Relaxed structures: I41/amd YPO4(100) on I4/mcm TlInTe2(110)

2 cells of YPO4(100) on 2 of TlInTe2(110), with [010] along [1-1-1]; the film is strained by +4.4% and +1.1% in the plane and −1.2% along its normal. The learned potential PET-MAD placed the film on the substrate, for up to three pairs of terminations. DFT then relaxed up to 6 Å on each side of the interface, with the rest of the substrate held and the rest of the film rigid, and the same atoms of each slab alone.

The interface (16 In, 96 O, 24 P, 32 Te, 16 Tl and 24 Y atoms), relaxed in r2SCAN+rVV10:
208
Lattice="7.0347 0 0 0.3964 12.405 0 0 0 57.6" pbc="T T F"
Tl 2.785 4.548 6.519
Tl 6.501 10.751 6.519
Te 4.48 1.542 6.901
Te 1.161 7.744 6.901
In 3.476 0.054 9.065
In 5.401 3.055 9.078
Te 4.436 5.723 9.11
In 7.192 6.257 9.065
In 2.081 9.258 9.078
Te 1.117 11.925 9.11
Te 1.128 3.585 9.15
Te 4.844 9.787 9.15
Te 4.442 1.544 11.26
Te 1.123 7.747 11.26
Tl 0.929 1.551 12.147
Tl 2.787 4.652 12.147
Tl 4.644 7.753 12.147
Tl 6.502 10.854 12.147
Te 6.304 4.652 12.988
Te 2.985 10.854 12.988
In 3.517 0 15.164
Te 6.314 0.432 15.164
Te 2.579 2.669 15.164
In 5.375 3.101 15.164
In 0.198 6.202 15.164
Te 2.994 6.635 15.164
Te 6.295 8.872 15.164
In 2.056 9.304 15.164
Te 6.304 4.652 17.341
Te 2.985 10.854 17.341
Tl 0.929 1.551 18.182
Tl 2.787 4.652 18.182
Tl 4.644 7.753 18.182
Tl 6.502 10.854 18.182
Te 4.446 1.551 19.022
Te 1.127 7.753 19.022
In 3.517 0 21.199
In 5.375 3.101 21.199
Te 1.137 3.533 21.199
Te 4.437 5.771 21.199
In 0.198 6.202 21.199
In 2.056 9.304 21.199
Te 4.852 9.736 21.199
Te 1.118 11.973 21.199
Te 4.446 1.551 23.376
Te 1.127 7.753 23.376
Tl 0.929 1.551 24.217
Tl 2.787 4.652 24.217
Tl 4.644 7.753 24.217
Tl 6.502 10.854 24.217
Te 6.309 4.653 25.148
Te 2.983 10.84 25.149
Te 6.273 0.376 27.185
Te 2.629 2.704 27.181
Te 2.947 6.587 27.222
Te 6.351 8.897 27.219
In 3.5 0.022 27.292
In 5.402 3.058 27.289
In 7.214 6.207 27.317
In 2.083 9.275 27.311
Te 6.255 4.613 29.52
Te 3.036 10.864 29.517
Tl 0.94 1.535 29.789
Tl 4.651 7.74 29.815
O 2.787 1.329 31.757
O 6.132 1.691 31.758
O 2.838 7.496 31.796
O 6.478 7.926 31.796
O 1.551 3.326 32.843
O 0.73 12.098 32.843
P 6.161 0.68 32.896
P 2.76 2.339 32.896
O 3.952 3.352 32.903
Y 6.284 3.745 32.895
O 0.538 5.881 32.935
O 5.164 5.952 32.889
P 6.402 6.902 32.926
P 2.915 8.521 32.925
O 1.743 9.543 32.934
O 4.152 9.472 32.884
Y 3.032 11.68 32.892
O 5.365 12.072 32.903
Y 2.81 5.489 32.992
Y 6.507 9.934 32.992
O 2.714 1.389 34.14
O 6.207 1.629 34.141
O 2.902 7.57 34.173
O 6.416 7.854 34.173
O 6.311 4.382 35.118
O 2.794 4.832 35.133
O 6.526 10.589 35.133
O 3.009 11.039 35.117
O 0.351 0.129 36.322
O 4.957 0.16 36.322
Y 2.692 0.738 36.319
Y 6.233 2.278 36.319
O 1.539 2.887 36.322
O 3.967 2.856 36.321
P 2.766 3.83 36.323
P 6.35 5.38 36.312
O 0.544 6.326 36.319
O 5.15 6.359 36.322
Y 2.888 6.947 36.34
Y 6.433 8.474 36.34
O 1.742 9.095 36.319
O 4.17 9.062 36.322
P 2.971 10.041 36.312
P 6.554 11.591 36.324
O 6.326 4.405 37.519
O 2.798 4.813 37.519
O 6.524 10.608 37.519
O 2.996 11.015 37.519
O 2.71 1.303 38.526
O 6.214 1.711 38.526
O 2.908 7.506 38.526
O 6.412 7.913 38.526
P 6.188 0.72 39.718
P 2.737 2.295 39.717
O 3.962 3.242 39.718
O 1.538 3.27 39.717
Y 6.305 3.83 39.718
Y 2.817 5.387 39.718
O 0.552 5.948 39.718
O 5.162 5.974 39.718
P 6.387 6.922 39.718
P 2.935 8.498 39.717
O 4.161 9.445 39.718
O 1.736 9.473 39.717
Y 6.503 10.032 39.718
Y 3.016 11.589 39.718
O 0.75 12.15 39.718
O 5.36 12.176 39.718
O 2.709 1.304 40.909
O 6.216 1.711 40.909
O 2.908 7.507 40.909
O 6.414 7.914 40.909
O 6.326 4.404 41.916
O 2.796 4.812 41.916
O 6.525 10.607 41.916
O 2.994 11.014 41.916
O 0.346 0.141 43.108
O 4.956 0.169 43.107
Y 2.688 0.728 43.108
Y 6.236 2.286 43.108
O 3.97 2.846 43.108
O 1.545 2.873 43.108
P 2.77 3.821 43.108
P 6.353 5.396 43.107
O 0.544 6.343 43.108
O 5.154 6.372 43.107
Y 2.887 6.931 43.108
Y 6.434 8.488 43.108
O 4.168 9.049 43.108
O 1.743 9.075 43.108
P 2.968 10.024 43.108
P 6.552 11.599 43.107
O 6.326 4.405 44.3
O 2.798 4.813 44.299
O 6.524 10.608 44.3
O 2.996 11.015 44.299
O 2.71 1.303 45.306
O 6.214 1.711 45.306
O 2.908 7.506 45.306
O 6.412 7.913 45.306
P 6.187 0.734 46.507
P 2.738 2.279 46.508
O 3.965 3.224 46.507
O 1.538 3.255 46.501
Y 6.309 3.853 46.506
Y 2.813 5.363 46.505
O 0.551 5.961 46.503
O 5.157 5.993 46.508
P 6.386 6.937 46.507
P 2.936 8.482 46.508
O 4.163 9.427 46.507
O 1.736 9.457 46.501
Y 6.508 10.056 46.506
Y 3.011 11.565 46.505
O 0.749 12.163 46.503
O 5.356 12.195 46.508
O 2.7 1.274 47.696
O 6.223 1.74 47.694
O 2.899 7.476 47.696
O 6.421 7.943 47.694
O 6.336 4.496 48.682
O 2.787 4.717 48.682
O 6.535 10.698 48.682
O 2.986 10.92 48.682
Y 2.679 0.594 49.848
Y 6.246 2.414 49.849
Y 2.878 6.796 49.848
Y 6.444 8.617 49.849
O 0.335 0.226 49.971
O 4.973 0.241 49.968
O 1.557 2.785 49.971
O 3.953 2.771 49.966
P 2.765 3.785 49.961
P 6.359 5.429 49.96
O 0.533 6.428 49.971
O 5.171 6.443 49.968
O 1.755 8.988 49.971
O 4.151 8.974 49.966
P 2.963 9.988 49.961
P 6.557 11.632 49.96
O 6.334 4.397 51.066
O 2.791 4.818 51.068
O 6.533 10.6 51.066
O 2.989 11.02 51.068

The strained slab of I41/amd YPO4(100) alone (96 O, 24 P and 24 Y atoms), relaxed in r2SCAN+rVV10:
144
Lattice="7.0347 0 0 0.3964 12.405 0 0 0 33.6" pbc="T T F"
O 2.719 1.285 7.149
O 6.214 1.716 7.149
O 2.917 7.488 7.149
O 6.412 7.919 7.149
O 1.555 3.334 8.243
O 3.951 3.323 8.239
O 0.542 5.87 8.243
O 5.179 5.882 8.239
O 1.753 9.537 8.243
O 4.15 9.525 8.239
O 0.74 12.073 8.243
O 5.378 12.084 8.239
P 6.189 0.681 8.256
P 2.744 2.321 8.255
P 6.387 6.883 8.256
P 2.942 8.524 8.255
Y 6.3 3.693 8.361
Y 2.831 5.511 8.361
Y 6.498 9.895 8.361
Y 3.029 11.714 8.361
O 2.722 1.395 9.535
O 6.21 1.607 9.535
O 2.92 7.598 9.535
O 6.408 7.809 9.535
O 6.321 4.371 10.516
O 2.809 4.834 10.516
O 6.519 10.573 10.516
O 3.007 11.036 10.516
O 0.351 0.117 11.705
O 4.957 0.149 11.708
Y 2.695 0.745 11.712
Y 6.235 2.257 11.712
O 1.545 2.886 11.705
O 3.974 2.853 11.709
P 2.773 3.83 11.706
P 6.356 5.375 11.706
O 0.55 6.319 11.705
O 5.155 6.352 11.708
Y 2.894 6.948 11.712
Y 6.433 8.46 11.712
O 1.743 9.088 11.705
O 4.172 9.056 11.709
P 2.971 10.032 11.706
P 6.554 11.578 11.706
O 6.329 4.399 12.907
O 2.8 4.806 12.906
O 6.527 10.602 12.907
O 2.999 11.009 12.906
O 2.713 1.297 13.913
O 6.217 1.704 13.913
O 2.911 7.5 13.913
O 6.415 7.907 13.913
P 6.191 0.714 15.105
P 2.74 2.289 15.104
O 3.965 3.236 15.105
O 1.54 3.264 15.104
Y 6.308 3.823 15.105
Y 2.82 5.381 15.105
O 0.554 5.942 15.105
O 5.164 5.968 15.105
P 6.389 6.916 15.105
P 2.938 8.492 15.104
O 4.163 9.439 15.105
O 1.738 9.466 15.104
Y 6.506 10.026 15.105
Y 3.018 11.583 15.105
O 0.753 12.144 15.105
O 5.363 12.17 15.105
O 2.712 1.298 16.297
O 6.219 1.705 16.297
O 2.91 7.501 16.297
O 6.417 7.908 16.297
O 6.329 4.398 17.303
O 2.798 4.806 17.303
O 6.527 10.601 17.303
O 2.997 11.008 17.303
O 0.349 0.135 18.495
O 4.959 0.163 18.495
Y 2.691 0.722 18.495
Y 6.239 2.279 18.495
O 3.973 2.84 18.495
O 1.548 2.866 18.495
P 2.773 3.815 18.495
P 6.356 5.39 18.495
O 0.547 6.337 18.495
O 5.157 6.365 18.495
Y 2.889 6.925 18.495
Y 6.437 8.482 18.495
O 4.171 9.043 18.495
O 1.746 9.069 18.495
P 2.971 10.017 18.495
P 6.554 11.593 18.495
O 6.329 4.399 19.687
O 2.8 4.806 19.687
O 6.527 10.602 19.687
O 2.999 11.009 19.687
O 2.713 1.297 20.694
O 6.217 1.704 20.693
O 2.911 7.5 20.694
O 6.415 7.907 20.693
P 6.19 0.728 21.895
P 2.74 2.273 21.896
O 1.54 3.249 21.889
O 3.968 3.218 21.894
Y 6.312 3.847 21.893
Y 2.815 5.356 21.892
O 0.553 5.955 21.891
O 5.16 5.987 21.895
P 6.388 6.931 21.895
P 2.938 8.475 21.896
O 4.166 9.42 21.894
O 1.738 9.451 21.889
Y 6.51 10.05 21.893
Y 3.013 11.559 21.892
O 0.751 12.157 21.891
O 5.358 12.189 21.895
O 2.703 1.267 23.083
O 6.225 1.734 23.082
O 2.901 7.47 23.083
O 6.424 7.937 23.082
O 6.339 4.49 24.069
O 2.79 4.711 24.069
O 6.537 10.692 24.069
O 2.988 10.914 24.069
Y 2.682 0.588 25.236
Y 6.248 2.408 25.236
Y 2.88 6.79 25.236
Y 6.447 8.611 25.236
P 2.768 3.779 25.348
P 6.362 5.423 25.347
P 2.966 9.981 25.348
P 6.56 11.625 25.347
O 0.338 0.22 25.358
O 4.976 0.235 25.355
O 1.559 2.779 25.359
O 3.956 2.765 25.354
O 0.536 6.422 25.358
O 5.174 6.437 25.355
O 1.758 8.981 25.359
O 4.154 8.968 25.354
O 6.337 4.391 26.454
O 2.793 4.812 26.455
O 6.535 10.593 26.454
O 2.991 11.014 26.455
